Relaxed crystal structures

TiFe3 (Pm-3m), relaxed in r2SCAN:
{"group": "Pm-3m", "cell": {"a": 3.695}, "sites": [["Ti", "1a", 0, 0, 0], ["Fe", "3c", 0, 0.5, 0.5]]}
